Relaxed structures from a DFT study of a free-standing (010) film of 6 cation layers cut from monoclinic (P21/c) ZrO2; with 1 H2O taken up on each face per 27 Å² cell

They can include metastable forms, forms that only their symmetry keeps from distorting, and reference structures, such as a clean host or a free molecule. Many lattices were held, and may come from another functional. Learned potentials proposed many of the starting structures, and made any amorphous part.

A film (4 H, 26 O and 12 Zr atoms), relaxed in r2SCAN+rVV10:
42
Lattice="5.1297 0 0 0.84 5.2242 0 0 0 31" pbc="T T F"
H 3.088 2.853 7.025
O 3.286 2.389 7.844
H 1.497 4.064 7.96
O 0.792 3.399 8.133
O 3 5.042 8.071
Zr 1.697 1.527 8.987
Zr 4.177 3.801 9.253
O 4.977 1.687 9.817
O 2.735 2.746 10.437
O 2.352 0.16 10.516
O 5.475 4.345 10.865
Zr 3.943 1.107 11.515
Zr 2.085 4.143 11.96
O 0.543 0.854 12.563
O 3.255 2.521 12.975
O 3.688 5.133 13.126
O 0.959 3.466 13.538
Zr 1.703 1.518 14.146
Zr 4.335 3.711 14.576
O 5.054 1.74 15.169
O 2.337 0.102 15.644
O 2.757 2.714 15.69
O 5.475 4.351 16.165
Zr 3.916 1.097 16.759
Zr 2.125 4.129 17.187
O 0.541 0.853 17.793
O 3.27 2.52 18.207
O 3.676 5.13 18.362
O 0.963 3.465 18.772
Zr 1.669 1.529 19.37
Zr 4.372 3.716 19.826
O 5.057 1.725 20.473
O 2.766 2.767 20.807
O 2.325 0.146 20.899
O 5.395 4.275 21.539
Zr 3.766 1.205 22.097
Zr 2.144 4.147 22.325
O 0.383 0.754 23.2
O 2.748 2.522 23.283
O 3.654 5.086 23.517
H 1.055 1.321 23.613
H 4.178 4.425 23.975

A film (4 H, 26 O and 12 Zr atoms), relaxed in r2SCAN+rVV10:
42
Lattice="5.1297 0 0 0.84 5.2242 0 0 0 30.6" pbc="T T F"
H 3.727 1.827 6.989
H 1.442 3.942 7.349
O 3.203 2.486 7.449
O 3.135 5.146 7.683
O 0.77 3.375 7.762
Zr 1.693 1.547 8.641
Zr 4.156 3.83 8.868
O 4.945 1.678 9.428
O 2.715 2.772 10.066
O 2.317 0.168 10.159
O 5.449 4.351 10.491
Zr 3.923 1.117 11.141
Zr 2.06 4.154 11.594
O 0.514 0.865 12.195
O 3.228 2.53 12.604
O 3.661 5.144 12.76
O 0.932 3.477 13.171
Zr 1.676 1.53 13.779
Zr 4.308 3.723 14.208
O 5.027 1.753 14.803
O 2.309 0.115 15.278
O 2.729 2.728 15.321
O 5.447 4.365 15.797
Zr 3.887 1.111 16.392
Zr 2.096 4.142 16.82
O 0.511 0.865 17.428
O 3.241 2.532 17.84
O 3.647 5.142 17.995
O 0.933 3.478 18.404
Zr 1.639 1.541 19.005
Zr 4.342 3.729 19.458
O 5.028 1.738 20.108
O 2.736 2.78 20.441
O 2.294 0.159 20.533
O 5.364 4.29 21.171
Zr 3.735 1.217 21.731
Zr 2.112 4.158 21.958
O 0.349 0.763 22.838
O 2.714 2.533 22.916
O 3.622 5.098 23.15
H 1.021 1.33 23.251
H 4.147 4.439 23.611

A film (4 H, 26 O and 12 Zr atoms), relaxed in r2SCAN+rVV10:
42
Lattice="5.1297 0 0 0.84 5.2242 0 0 0 31.3" pbc="T T F"
H 3.246 2.627 6.982
O 3.336 2.305 7.883
H 2.098 4.44 7.92
O 2.908 5.024 7.977
O 0.819 3.39 8.24
Zr 1.655 1.625 9.008
Zr 4.293 3.728 9.263
O 4.983 1.705 9.911
O 2.353 0.146 10.468
O 2.722 2.731 10.453
O 5.457 4.333 10.914
Zr 3.892 1.088 11.553
Zr 2.086 4.15 11.959
O 0.529 0.855 12.573
O 3.238 2.527 12.994
O 3.67 5.139 13.133
O 0.947 3.477 13.55
Zr 1.673 1.531 14.158
Zr 4.321 3.719 14.588
O 5.032 1.754 15.183
O 2.318 0.115 15.652
O 2.738 2.727 15.706
O 5.454 4.367 16.177
Zr 3.889 1.112 16.774
Zr 2.102 4.143 17.198
O 0.519 0.869 17.806
O 3.247 2.534 18.223
O 3.654 5.146 18.368
O 0.942 3.48 18.783
Zr 1.643 1.544 19.386
Zr 4.343 3.731 19.831
O 5.033 1.745 20.48
O 2.751 2.784 20.831
O 2.295 0.146 20.908
O 5.376 4.309 21.531
Zr 3.736 1.202 22.095
Zr 2.097 4.151 22.357
O 0.354 0.803 23.206
O 2.561 2.443 23.277
H 1.059 1.467 23.38
O 3.686 5.015 23.501
H 2.644 0.256 24.318
